Relaxed structures from a DFT study of these cases:
- pseudomorphic Ni on Mo(100)
- Ni (Fm-3m)

They can include metastable forms and reference structures, such as a clean host or a free molecule. Learned potentials proposed many of the starting structures, and made any amorphous part.

Whole layers (Mo10Ni, net moment 2.1 μB), relaxed in r2SCAN+rVV10 with the first 2 atoms held:
11
Lattice="3.1433 0 0 0 3.1433 0 0 0 36.1" pbc="T T F"
Mo 0 0 2
Mo 1.572 1.572 3.572
Mo 0 0 5.122
Mo 1.571 1.571 6.704
Mo 0 0 8.274
Mo 1.571 1.571 9.846
Mo 3.143 3.143 11.414
Mo 1.571 1.571 13
Mo 0 0 14.567
Mo 1.572 1.572 16.102
Ni 0 0 17.265

Whole layers (Mo10Ni), relaxed in PBEsol with the first 2 atoms held:
11
Lattice="3.1296 0 0 0 3.1296 0 0 0 35.9426" pbc="T T F"
Mo 0 0 1.991
Mo 1.565 1.565 3.556
Mo 0 0 5.096
Mo 1.565 1.565 6.672
Mo 0 0 8.231
Mo 1.565 1.565 9.796
Mo 0 0 11.354
Mo 1.565 1.565 12.937
Mo 0 0 14.498
Mo 1.565 1.565 16.011
Ni 0 0 17.185

Whole layers (Mo10Ni), relaxed in rev-vdW-DF2 with the first 2 atoms held:
11
Lattice="3.1486 0 0 0 3.1486 0 0 0 36.161" pbc="T T F"
Mo 0 0 2.003
Mo 1.574 1.574 3.578
Mo 0 0 5.131
Mo 1.575 1.575 6.713
Mo 0.001 0.001 8.285
Mo 1.575 1.575 9.857
Mo 0.001 0.001 11.428
Mo 1.575 1.575 13.016
Mo 0.001 0.001 14.591
Mo 1.575 1.575 16.107
Ni 0.001 0.001 17.31

Whole layers (Mo10Ni), relaxed in RPBE with the first 2 atoms held:
11
Lattice="3.1749 0 0 0 3.1749 0 0 0 36.4628" pbc="T T F"
Mo 0 0 2.02
Mo 1.587 1.587 3.608
Mo 0 0 5.175
Mo 1.587 1.587 6.769
Mo 0 0 8.354
Mo 1.587 1.587 9.939
Mo 0 0 11.524
Mo 1.587 1.587 13.122
Mo 0 0 14.712
Mo 1.587 1.587 16.237
Ni 0 0 17.472

Whole layers (Mo10Ni2, net moment 1.1 μB), relaxed in r2SCAN+rVV10 with the first 2 atoms held:
12
Lattice="3.1433 0 0 0 3.1433 0 0 0 36.1" pbc="T T F"
Mo 0 0 2
Mo 1.572 1.572 3.572
Mo 3.143 3.143 5.12
Mo 1.57 1.57 6.704
Mo 3.142 3.142 8.271
Mo 1.569 1.569 9.85
Mo 3.141 3.141 11.409
Mo 1.569 1.569 12.996
Mo 3.141 3.141 14.561
Mo 1.57 1.57 16.144
Ni 3.141 3.141 17.353
Ni 1.57 1.57 18.478

Whole layers (Mo10Ni2), relaxed in PBEsol with the first 2 atoms held:
12
Lattice="3.1296 0 0 0 3.1296 0 0 0 35.9426" pbc="T T F"
Mo 0 0 1.991
Mo 1.565 1.565 3.556
Mo 0 0 5.094
Mo 1.565 1.565 6.672
Mo 0 0 8.228
Mo 1.565 1.565 9.801
Mo 0 0 11.35
Mo 1.565 1.565 12.937
Mo 0 0 14.489
Mo 1.565 1.565 16.068
Ni 0 0 17.271
Ni 1.565 1.565 18.405

Whole layers (Mo10Ni2), relaxed in rev-vdW-DF2 with the first 2 atoms held:
12
Lattice="3.1486 0 0 0 3.1486 0 0 0 36.161" pbc="T T F"
Mo 0 0 2.003
Mo 1.574 1.574 3.578
Mo 0 0 5.128
Mo 1.574 1.574 6.714
Mo 3.148 3.148 8.281
Mo 1.573 1.573 9.862
Mo 3.148 3.148 11.423
Mo 1.573 1.573 13.017
Mo 3.148 3.148 14.58
Mo 1.574 1.574 16.165
Ni 3.148 3.148 17.383
Ni 1.574 1.574 18.535

Whole layers (Mo10Ni2), relaxed in RPBE with the first 2 atoms held:
12
Lattice="3.1749 0 0 0 3.1749 0 0 0 36.4628" pbc="T T F"
Mo 0 0 2.02
Mo 1.587 1.587 3.608
Mo 0 0 5.172
Mo 1.588 1.588 6.77
Mo 0.001 0.001 8.349
Mo 1.588 1.588 9.945
Mo 0 0 11.518
Mo 1.587 1.587 13.125
Mo 0 0 14.702
Mo 1.587 1.587 16.299
Ni 0 0 17.531
Ni 1.588 1.588 18.706

Whole layers (Mo10Ni3, net moment 3.1 μB), relaxed in r2SCAN+rVV10 with the first 2 atoms held:
13
Lattice="3.1433 0 0 0 3.1433 0 0 0 36.1" pbc="T T F"
Mo 0 0 2
Mo 1.572 1.572 3.572
Mo 3.143 3.143 5.125
Mo 1.571 1.571 6.703
Mo 3.142 3.142 8.276
Mo 1.569 1.569 9.845
Mo 3.141 3.141 11.417
Mo 1.569 1.569 12.995
Mo 3.14 3.14 14.572
Mo 1.568 1.568 16.107
Ni 3.14 3.14 17.369
Ni 1.568 1.568 18.635
Ni 3.139 3.139 19.683

Whole layers (Mo10Ni3, net moment 1.2 μB), relaxed in PBEsol with the first 2 atoms held:
13
Lattice="3.1296 0 0 0 3.1296 0 0 0 35.9426" pbc="T T F"
Mo 0 0 1.991
Mo 1.565 1.565 3.556
Mo 0 0 5.097
Mo 1.565 1.565 6.671
Mo 0 0 8.232
Mo 1.565 1.565 9.796
Mo 0.001 0.001 11.355
Mo 1.566 1.566 12.936
Mo 0.001 0.001 14.498
Mo 1.566 1.566 16.029
Ni 0.001 0.001 17.263
Ni 1.566 1.566 18.551
Ni 0.001 0.001 19.575

Whole layers (Mo10Ni3, net moment 1.2 μB), relaxed in rev-vdW-DF2 with the first 2 atoms held:
13
Lattice="3.1486 0 0 0 3.1486 0 0 0 36.161" pbc="T T F"
Mo 0 0 2.003
Mo 1.574 1.574 3.578
Mo 0 0 5.132
Mo 1.574 1.574 6.713
Mo 3.148 3.148 8.286
Mo 1.574 1.574 9.857
Mo 3.148 3.148 11.429
Mo 1.573 1.573 13.016
Mo 3.148 3.148 14.591
Mo 1.573 1.573 16.127
Ni 3.148 3.148 17.377
Ni 1.573 1.573 18.678
Ni 3.147 3.147 19.719

Whole layers (Mo10Ni3, net moment 1.5 μB), relaxed in RPBE with the first 2 atoms held:
13
Lattice="3.1749 0 0 0 3.1749 0 0 0 36.4628" pbc="T T F"
Mo 0 0 2.02
Mo 1.587 1.587 3.608
Mo 0 0 5.177
Mo 1.587 1.587 6.769
Mo 0 0 8.356
Mo 1.587 1.587 9.94
Mo 0 0 11.526
Mo 1.587 1.587 13.122
Mo 0 0 14.715
Mo 1.587 1.587 16.256
Ni 0 0 17.544
Ni 1.587 1.587 18.858
Ni 0 0 19.931

Whole layers (Mo10Ni, net moment 1.8 μB), relaxed in r2SCAN+rVV10 with the first 2 atoms held:
11
Lattice="3.1433 0 0 0 3.1433 0 0 0 36.1" pbc="T T F"
Mo 0 0 2
Mo 1.572 1.572 3.572
Mo 3.143 3.143 5.127
Mo 1.57 1.57 6.704
Mo 3.142 3.142 8.282
Mo 1.569 1.569 9.849
Mo 3.141 3.141 11.421
Mo 1.569 1.569 12.987
Mo 3.14 3.14 14.57
Ni 1.568 1.568 15.919
Mo 3.14 3.14 16.994

Whole layers (Mo10Ni), relaxed in PBEsol with the first 2 atoms held:
11
Lattice="3.1296 0 0 0 3.1296 0 0 0 35.9426" pbc="T T F"
Mo 0 0 1.991
Mo 1.565 1.565 3.556
Mo 0 0 5.102
Mo 1.565 1.565 6.671
Mo 0 0 8.241
Mo 1.565 1.565 9.8
Mo 0 0 11.365
Mo 1.565 1.565 12.923
Mo 3.129 3.129 14.505
Ni 1.565 1.565 15.818
Mo 0 0 16.939

Whole layers (Mo10Ni), relaxed in rev-vdW-DF2 with the first 2 atoms held:
11
Lattice="3.1486 0 0 0 3.1486 0 0 0 36.161" pbc="T T F"
Mo 0 0 2.003
Mo 1.574 1.574 3.578
Mo 0 0 5.135
Mo 1.574 1.574 6.713
Mo 0 0 8.293
Mo 1.574 1.574 9.86
Mo 3.148 3.148 11.436
Mo 1.574 1.574 13.004
Mo 3.148 3.148 14.593
Ni 1.574 1.574 15.918
Mo 3.148 3.148 17.048

Whole layers (Mo10Ni), relaxed in RPBE with the first 2 atoms held:
11
Lattice="3.1749 0 0 0 3.1749 0 0 0 36.4628" pbc="T T F"
Mo 0 0 2.02
Mo 1.587 1.587 3.608
Mo 0 0 5.18
Mo 1.587 1.587 6.769
Mo 0 0 8.363
Mo 1.587 1.587 9.943
Mo 0 0 11.531
Mo 1.587 1.587 13.113
Mo 0 0 14.718
Ni 1.587 1.587 16.059
Mo 0 0 17.188
